Relaxed structures: Fm-3m CoSi2(111) on Fm-3m NaH(100)

7 cells of CoSi2(111) on 8 of NaH(100), with [1-21] along [011]; the film is strained by +3.5% and +2.5% in the plane and −1.7% along its normal. The learned potential PET-MAD placed the film on the substrate, for up to three pairs of terminations. DFT then relaxed up to 6 Å on each side of the interface, with the rest of the substrate held and the rest of the film rigid, and the same atoms of each slab alone.

The interface (28 Co, 64 H, 64 Na and 56 Si atoms), relaxed in r2SCAN+rVV10:
212
Lattice="-6.7302 0 0 -3.3651 -13.4605 0 0 0 43.2" pbc="T T F"
H -6.732 -13.457 6.937
H -3.367 -13.457 6.937
H -6.732 -10.091 6.937
H -3.367 -10.091 6.937
H -6.732 -6.726 6.937
H -3.367 -6.726 6.937
H -6.732 -3.361 6.937
H -3.367 -3.361 6.937
Na -8.41 -11.778 6.958
Na -5.045 -11.778 6.958
Na -8.41 -8.413 6.958
Na -5.045 -8.413 6.958
Na -5.045 -5.048 6.958
Na -1.68 -5.048 6.958
Na -5.045 -1.682 6.958
Na -1.68 -1.682 6.958
Na -10.085 -13.454 9.326
Na -6.72 -13.454 9.326
H -8.41 -11.771 9.332
H -5.045 -11.771 9.332
Na -6.72 -10.089 9.326
Na -3.355 -10.089 9.326
H -8.41 -8.406 9.332
H -5.045 -8.406 9.332
Na -6.72 -6.723 9.326
Na -3.355 -6.723 9.326
H -5.045 -5.041 9.332
H -1.68 -5.041 9.332
Na -6.72 -3.358 9.326
Na -3.355 -3.358 9.326
H -5.045 -1.676 9.332
H -1.68 -1.676 9.332
Na -8.413 -11.778 11.701
Na -5.048 -11.778 11.701
H -6.73 -10.095 11.701
H -3.365 -10.095 11.701
Na -8.413 -8.413 11.701
Na -5.048 -8.413 11.701
H -6.73 -6.73 11.701
H -3.365 -6.73 11.701
Na -5.048 -5.048 11.701
Na -1.683 -5.048 11.701
H -6.73 -3.365 11.701
H -3.365 -3.365 11.701
Na -5.048 -1.683 11.701
Na -1.683 -1.683 11.701
H -3.365 0 11.701
H 0 0 11.701
H -8.413 -11.778 14.08
H -5.048 -11.778 14.08
Na -6.73 -10.095 14.08
Na -3.365 -10.095 14.08
H -8.413 -8.413 14.08
H -5.048 -8.413 14.08
Na -6.73 -6.73 14.08
Na -3.365 -6.73 14.08
H -5.048 -5.048 14.08
H -1.683 -5.048 14.08
Na -6.73 -3.365 14.08
Na -3.365 -3.365 14.08
H -5.048 -1.683 14.08
H -1.683 -1.683 14.08
Na -3.365 0 14.08
Na 0 0 14.08
Na -8.413 -11.778 16.459
Na -5.048 -11.778 16.459
H -6.73 -10.095 16.459
H -3.365 -10.095 16.459
Na -8.413 -8.413 16.459
Na -5.048 -8.413 16.459
H -6.73 -6.73 16.459
H -3.365 -6.73 16.459
Na -5.048 -5.048 16.459
Na -1.683 -5.048 16.459
H -6.73 -3.365 16.459
H -3.365 -3.365 16.459
Na -5.048 -1.683 16.459
Na -1.683 -1.683 16.459
H -3.365 0 16.459
H 0 0 16.459
H -8.413 -11.778 18.839
H -5.048 -11.778 18.839
Na -6.73 -10.095 18.839
Na -3.365 -10.095 18.839
H -8.413 -8.413 18.839
H -5.048 -8.413 18.839
Na -6.73 -6.73 18.839
Na -3.365 -6.73 18.839
H -5.048 -5.048 18.839
H -1.683 -5.048 18.839
Na -6.73 -3.365 18.839
Na -3.365 -3.365 18.839
H -5.048 -1.683 18.839
H -1.683 -1.683 18.839
Na -3.365 0 18.839
Na 0 0 18.839
Na -8.413 -11.749 21.145
Na -5.048 -8.454 21.146
Na -5.056 -11.785 21.207
H -6.739 -10.09 21.187
H -3.372 -10.11 21.187
Na -8.422 -8.416 21.203
Na -5.048 -5.066 21.188
Na -1.691 -5.051 21.226
Na -5.048 -1.674 21.189
Na -1.689 -1.683 21.229
H -10.016 -13.449 21.277
H -6.82 -13.444 21.253
H -6.653 -6.752 21.28
H -3.455 -6.758 21.254
H -6.652 -3.37 21.28
H -3.454 -3.37 21.253
H -5.086 -11.698 23.34
H -8.448 -8.515 23.337
H -1.725 -5.071 23.349
H -1.724 -1.669 23.354
Na -6.575 -13.426 23.828
Na -3.348 -10.151 23.773
Na -6.739 -10.075 23.767
Na -3.199 -6.78 23.832
Na -6.913 -6.736 23.837
Na -3.217 -3.37 23.826
Na -3.526 -13.457 23.851
Na -6.865 -3.362 23.858
H -8.373 -11.486 24.421
H -5.067 -5.28 24.36
H -5.073 -1.569 24.352
H -5 -8.829 24.456
Si -4.95 -5.343 26.036
Si -4.949 -1.541 26.034
Si -8.335 -11.199 26.065
Si -4.976 -9.153 26.075
Si -4.976 -13.053 26.331
Si -8.339 -7.303 26.32
Si -1.6 -3.448 26.339
Co -7.192 -13.095 26.794
Co -3.858 -11.116 26.756
Co -7.226 -9.24 26.76
Co -3.826 -7.25 26.796
Co -7.189 -5.373 26.776
Co -3.816 -3.442 26.769
Co -0.458 -1.521 26.778
Si -9.422 -13.041 27.406
Si -6.099 -11.128 27.42
Si -2.735 -9.22 27.413
Si -6.059 -7.311 27.406
Si -6.03 -3.447 27.407
Si -2.717 -5.359 27.476
Si -2.719 -1.529 27.48
Si -3.835 -11.135 29.024
Si -7.198 -9.227 29.026
Si -7.203 -5.376 29.041
Si -3.838 -3.45 29.041
Si -0.475 -1.526 29.043
Si -7.2 -13.066 29.051
Si -3.834 -7.295 29.05
Co -9.439 -13.066 29.728
Co -6.069 -11.138 29.741
Co -2.705 -9.226 29.737
Co -6.072 -7.298 29.728
Co -6.077 -3.451 29.724
Co -2.704 -5.375 29.765
Co -2.704 -1.53 29.768
Si -4.944 -13.059 30.421
Si -8.308 -11.144 30.437
Si -4.943 -9.22 30.437
Si -8.307 -7.305 30.421
Si -4.945 -5.374 30.439
Si -1.577 -3.453 30.428
Si -4.946 -1.529 30.439
Si -9.393 -13.061 32.027
Si -6.028 -11.138 32.027
Si -2.663 -9.215 32.027
Si -6.028 -7.292 32.027
Si -2.663 -5.37 32.027
Si -6.028 -3.446 32.027
Si -2.663 -1.524 32.027
Co -4.901 -13.062 32.736
Co -8.266 -11.139 32.736
Co -4.901 -9.217 32.736
Co -8.266 -7.294 32.736
Co -4.901 -5.371 32.736
Co -1.536 -3.448 32.736
Co -4.901 -1.525 32.736
Si -7.137 -13.061 33.457
Si -3.772 -11.138 33.457
Si -7.137 -9.215 33.457
Si -3.772 -7.292 33.457
Si -7.137 -5.369 33.457
Si -3.772 -3.446 33.457
Si -0.407 -1.523 33.457
Si -4.905 -13.068 35.042
Si -8.271 -11.145 35.042
Si -4.905 -9.222 35.042
Si -8.271 -7.299 35.042
Si -4.905 -5.377 35.042
Si -1.54 -3.454 35.042
Si -4.905 -1.531 35.042
Co -7.145 -13.071 35.74
Co -3.78 -11.148 35.74
Co -7.145 -9.225 35.74
Co -3.78 -7.302 35.74
Co -7.145 -5.379 35.74
Co -3.78 -3.456 35.74
Co -0.415 -1.534 35.74
Si -9.384 -13.067 36.326
Si -6.019 -11.144 36.326
Si -2.654 -9.221 36.326
Si -6.019 -7.298 36.326
Si -2.654 -5.375 36.326
Si -6.019 -3.452 36.326
Si -2.654 -1.529 36.326

The strained slab of Fm-3m CoSi2(111) alone (28 Co and 56 Si atoms), relaxed in r2SCAN+rVV10:
84
Lattice="-6.7302 0 0 -3.3651 -13.4605 0 0 0 24" pbc="T T F"
Si -4.985 -13.078 6.937
Si -8.35 -11.155 6.937
Si -4.985 -9.232 6.937
Si -8.35 -7.31 6.937
Si -4.985 -5.387 6.938
Si -1.62 -3.464 6.937
Si -4.985 -1.541 6.938
Co -7.225 -13.078 7.525
Co -3.86 -11.155 7.525
Co -7.226 -9.232 7.525
Co -3.86 -7.309 7.525
Co -7.226 -5.387 7.525
Co -3.861 -3.464 7.525
Co -0.495 -1.541 7.525
Si -9.464 -13.078 8.203
Si -6.099 -11.155 8.203
Si -2.734 -9.232 8.203
Si -6.099 -7.309 8.203
Si -2.734 -5.386 8.203
Si -6.099 -3.463 8.203
Si -2.734 -1.54 8.203
Si -7.232 -13.079 9.787
Si -3.867 -11.156 9.787
Si -7.232 -9.233 9.787
Si -3.867 -7.311 9.787
Si -7.232 -5.388 9.787
Si -3.867 -3.465 9.787
Si -0.502 -1.542 9.787
Co -9.472 -13.08 10.507
Co -6.107 -11.157 10.507
Co -2.742 -9.234 10.507
Co -6.107 -7.311 10.507
Co -2.742 -5.389 10.507
Co -6.107 -3.466 10.507
Co -2.742 -1.543 10.507
Si -4.981 -13.082 11.189
Si -8.346 -11.159 11.189
Si -4.981 -9.236 11.189
Si -8.346 -7.313 11.189
Si -4.981 -5.39 11.189
Si -1.616 -3.467 11.189
Si -4.981 -1.544 11.189
Si -9.451 -13.08 12.792
Si -6.086 -11.157 12.792
Si -2.721 -9.235 12.792
Si -6.086 -7.312 12.792
Si -2.721 -5.389 12.792
Si -6.086 -3.466 12.792
Si -2.721 -1.543 12.792
Co -4.959 -13.082 13.501
Co -8.324 -11.159 13.501
Co -4.959 -9.236 13.501
Co -8.324 -7.313 13.501
Co -4.959 -5.39 13.501
Co -1.594 -3.467 13.501
Co -4.959 -1.544 13.501
Si -7.195 -13.08 14.222
Si -3.83 -11.157 14.222
Si -7.195 -9.234 14.222
Si -3.83 -7.311 14.222
Si -7.195 -5.388 14.222
Si -3.83 -3.465 14.222
Si -0.465 -1.542 14.222
Si -4.963 -13.087 15.807
Si -8.329 -11.165 15.807
Si -4.964 -9.242 15.807
Si -8.329 -7.319 15.807
Si -4.963 -5.396 15.807
Si -1.598 -3.473 15.807
Si -4.964 -1.55 15.807
Co -7.203 -13.09 16.505
Co -3.838 -11.167 16.505
Co -7.203 -9.244 16.505
Co -3.838 -7.322 16.505
Co -7.203 -5.399 16.505
Co -3.838 -3.476 16.505
Co -0.473 -1.553 16.505
Si -9.443 -13.086 17.091
Si -6.077 -11.163 17.091
Si -2.712 -9.24 17.091
Si -6.077 -7.317 17.091
Si -2.712 -5.394 17.091
Si -6.077 -3.471 17.091
Si -2.712 -1.549 17.091
